Relaxed structures: Amm2 KNbO3(100) on Fd-3m Si(110)

4 cells of KNbO3(100) on 3 of Si(110), with [010] along [001]; the film is strained by +1.0% and −4.4% in the plane and +0.9% along its normal. The learned potential PET-MAD placed the film on the substrate, for up to three pairs of terminations. DFT then relaxed up to 6 Å on each side of the interface, with the rest of the substrate held and the rest of the film rigid, and the same atoms of each slab alone.

The interface (6 H, 20 K, 20 Nb, 60 O and 72 Si atoms), relaxed in r2SCAN+rVV10:
178
Lattice="0 5.431 0 -11.5209 0 0 0 0 57.6" pbc="T T F"
H -11.513 2.223 6.772
H -7.673 2.223 6.772
H -3.832 2.223 6.772
H -9.589 4.58 6.772
H -5.749 4.58 6.772
H -1.909 4.58 6.772
Si -9.593 0.02 7.987
Si -5.753 0.02 7.987
Si -1.913 0.02 7.987
Si -11.513 1.355 7.989
Si -7.672 1.355 7.989
Si -3.832 1.355 7.989
Si -11.515 2.723 9.888
Si -7.675 2.723 9.888
Si -3.834 2.723 9.888
Si -9.594 4.077 9.886
Si -5.754 4.077 9.886
Si -1.914 4.077 9.886
Si -9.599 0.004 11.802
Si -5.758 0.004 11.802
Si -1.918 0.004 11.802
Si -11.517 1.359 11.8
Si -7.677 1.359 11.8
Si -3.836 1.359 11.8
Si -7.681 2.716 13.715
Si -3.84 2.716 13.715
Si 0 2.716 13.715
Si -9.601 4.073 13.715
Si -5.76 4.073 13.715
Si -1.92 4.073 13.715
Si -9.601 0 15.635
Si -5.76 0 15.635
Si -1.92 0 15.635
Si -7.681 1.358 15.635
Si -3.84 1.358 15.635
Si 0 1.358 15.635
Si -7.681 2.716 17.555
Si -3.84 2.716 17.555
Si 0 2.716 17.555
Si -9.601 4.073 17.555
Si -5.76 4.073 17.555
Si -1.92 4.073 17.555
Si -9.601 0 19.476
Si -5.76 0 19.476
Si -1.92 0 19.476
Si -7.681 1.358 19.476
Si -3.84 1.358 19.476
Si 0 1.358 19.476
Si -7.681 2.716 21.396
Si -3.84 2.716 21.396
Si 0 2.716 21.396
Si -9.601 4.073 21.396
Si -5.76 4.073 21.396
Si -1.92 4.073 21.396
Si -9.601 0 23.316
Si -5.76 0 23.316
Si -1.92 0 23.316
Si -7.681 1.358 23.316
Si -3.84 1.358 23.316
Si 0 1.358 23.316
Si -3.841 2.773 25.191
Si -5.784 4.074 25.204
Si -1.898 4.074 25.204
Si -11.505 2.675 25.29
Si -7.697 2.675 25.291
Si -9.601 4.055 25.262
Si -5.703 0.1 27.052
Si -1.979 0.101 27.052
Si -3.841 1.548 27.168
Si -11.464 1.29 27.251
Si -7.739 1.291 27.252
Si -9.601 5.282 27.273
Si -5.564 3.607 28.288
Si -2.118 3.61 28.289
Si -7.638 2.8 29.096
Si -0.044 2.8 29.094
Si -3.841 2.538 29.402
Si -9.601 4.186 29.387
O -7.046 2.367 30.582
O -0.634 2.365 30.58
K -6.674 5.299 30.626
K -1 5.294 30.632
O -5.264 3.801 32.417
O -2.41 3.8 32.444
O -5.269 1.038 32.504
O -2.42 1.04 32.493
O -11.039 1.023 32.599
O -8.169 1.029 32.594
Nb -6.729 2.526 32.569
Nb -0.922 2.522 32.572
O -11.047 3.802 32.602
O -8.148 3.808 32.608
Nb -9.589 5.222 32.697
Nb -3.831 5.218 32.723
O -6.69 2.457 34.542
O -0.988 2.452 34.548
K -9.568 2.466 34.59
K -3.808 2.466 34.565
O -9.612 5.154 34.594
K -6.708 5.189 34.601
O -3.85 5.151 34.569
K -0.916 5.186 34.603
O -11.092 1.076 36.62
O -8.21 1.113 36.618
O -5.331 1.076 36.62
O -2.449 1.113 36.618
Nb -6.588 2.467 36.621
Nb -0.828 2.467 36.621
O -11.09 3.829 36.618
O -8.211 3.791 36.62
O -5.33 3.829 36.618
O -2.451 3.791 36.62
Nb -9.469 5.183 36.621
Nb -3.708 5.183 36.621
O -6.768 2.449 38.62
O -1.008 2.449 38.62
K -9.562 2.458 38.619
K -3.801 2.458 38.619
O -9.649 5.164 38.62
K -6.681 5.173 38.619
O -3.888 5.164 38.62
K -0.921 5.173 38.619
O -11.092 1.076 40.62
O -8.21 1.113 40.619
O -5.331 1.076 40.62
O -2.449 1.113 40.619
Nb -6.588 2.467 40.621
Nb -0.828 2.467 40.621
O -11.09 3.829 40.619
O -8.211 3.791 40.62
O -5.33 3.829 40.619
O -2.451 3.791 40.62
Nb -9.469 5.183 40.621
Nb -3.708 5.183 40.621
O -6.768 2.449 42.621
O -1.008 2.449 42.621
K -9.562 2.458 42.62
K -3.801 2.458 42.62
O -9.649 5.164 42.621
K -6.681 5.173 42.62
O -3.888 5.164 42.621
K -0.921 5.173 42.62
O -11.092 1.076 44.621
O -8.21 1.113 44.619
O -5.331 1.076 44.621
O -2.449 1.113 44.619
Nb -6.588 2.467 44.622
Nb -0.828 2.467 44.622
O -11.09 3.829 44.619
O -8.211 3.791 44.621
O -5.33 3.829 44.619
O -2.451 3.791 44.621
Nb -9.469 5.183 44.622
Nb -3.708 5.183 44.622
O -6.748 2.457 46.648
O -0.988 2.457 46.648
O -9.64 5.172 46.568
O -3.879 5.172 46.568
K -9.578 2.461 46.672
K -3.817 2.461 46.672
K -6.696 5.174 46.673
K -0.935 5.174 46.673
Nb -6.697 2.457 48.494
Nb -0.936 2.457 48.494
O -11.132 1.13 48.797
O -8.188 1.148 48.794
O -5.372 1.13 48.797
O -2.428 1.148 48.794
O -11.131 3.782 48.793
O -8.188 3.762 48.794
O -5.371 3.782 48.793
O -2.427 3.762 48.794
Nb -9.555 5.173 48.941
Nb -3.795 5.173 48.941
O -9.643 5.171 50.71
O -3.883 5.171 50.71
K -9.631 2.457 50.861
K -3.871 2.457 50.861

The strained slab of Amm2 KNbO3(100) alone (20 K, 20 Nb and 60 O atoms), relaxed in r2SCAN+rVV10:
100
Lattice="0 5.431 0 -11.5209 0 0 0 0 33.6" pbc="T T F"
K -6.734 5.174 6.608
K -0.974 5.174 6.608
O -6.744 2.458 6.73
O -0.984 2.458 6.73
Nb -6.686 2.459 8.502
Nb -0.926 2.459 8.502
O -11.039 1.051 8.627
O -8.217 1.064 8.633
O -5.279 1.051 8.627
O -2.456 1.064 8.632
O -11.039 3.865 8.626
O -8.216 3.853 8.633
O -5.278 3.865 8.626
O -2.456 3.853 8.633
Nb -9.579 5.174 8.931
Nb -3.818 5.174 8.931
K -9.559 2.46 10.744
K -3.798 2.46 10.744
K -6.683 5.176 10.744
K -0.923 5.176 10.744
O -6.743 2.458 10.832
O -0.983 2.458 10.832
O -9.614 5.173 10.771
O -3.854 5.173 10.771
O -11.082 1.076 12.797
O -8.2 1.114 12.795
O -5.322 1.076 12.797
O -2.44 1.114 12.795
Nb -6.579 2.468 12.798
Nb -0.819 2.468 12.798
O -11.081 3.83 12.795
O -8.202 3.792 12.797
O -5.32 3.83 12.795
O -2.442 3.792 12.797
Nb -9.459 5.184 12.798
Nb -3.699 5.184 12.798
O -6.759 2.449 14.797
O -0.999 2.449 14.797
K -9.552 2.458 14.797
K -3.792 2.458 14.797
O -9.639 5.165 14.797
K -6.672 5.174 14.797
O -3.879 5.165 14.797
K -0.912 5.174 14.797
O -11.082 1.076 16.798
O -8.2 1.114 16.796
O -5.322 1.076 16.798
O -2.44 1.114 16.796
Nb -6.579 2.468 16.799
Nb -0.819 2.468 16.799
O -11.081 3.83 16.796
O -8.202 3.792 16.798
O -5.32 3.83 16.796
O -2.442 3.792 16.798
Nb -9.459 5.184 16.799
Nb -3.699 5.184 16.799
O -6.759 2.449 18.798
O -0.999 2.449 18.798
K -9.552 2.458 18.797
K -3.792 2.458 18.797
O -9.639 5.165 18.798
K -6.672 5.174 18.797
O -3.879 5.165 18.798
K -0.912 5.174 18.797
O -11.082 1.076 20.798
O -8.2 1.114 20.797
O -5.322 1.076 20.798
O -2.44 1.114 20.797
Nb -6.579 2.468 20.799
Nb -0.819 2.468 20.799
O -11.081 3.83 20.797
O -8.202 3.792 20.798
O -5.32 3.83 20.797
O -2.442 3.792 20.798
Nb -9.459 5.184 20.799
Nb -3.699 5.184 20.799
O -9.631 5.173 22.745
O -3.87 5.173 22.745
K -9.568 2.461 22.85
O -6.739 2.457 22.825
K -3.808 2.461 22.85
O -0.979 2.457 22.825
K -6.687 5.175 22.85
K -0.926 5.175 22.85
Nb -6.688 2.458 24.672
Nb -0.927 2.458 24.672
O -11.123 1.131 24.974
O -8.179 1.148 24.972
O -5.363 1.131 24.974
O -2.418 1.148 24.972
O -11.122 3.783 24.971
O -8.179 3.763 24.971
O -5.362 3.783 24.971
O -2.418 3.763 24.971
Nb -9.546 5.174 25.119
Nb -3.785 5.174 25.119
O -9.634 5.172 26.887
O -3.873 5.172 26.887
K -9.622 2.458 27.038
K -3.862 2.458 27.038
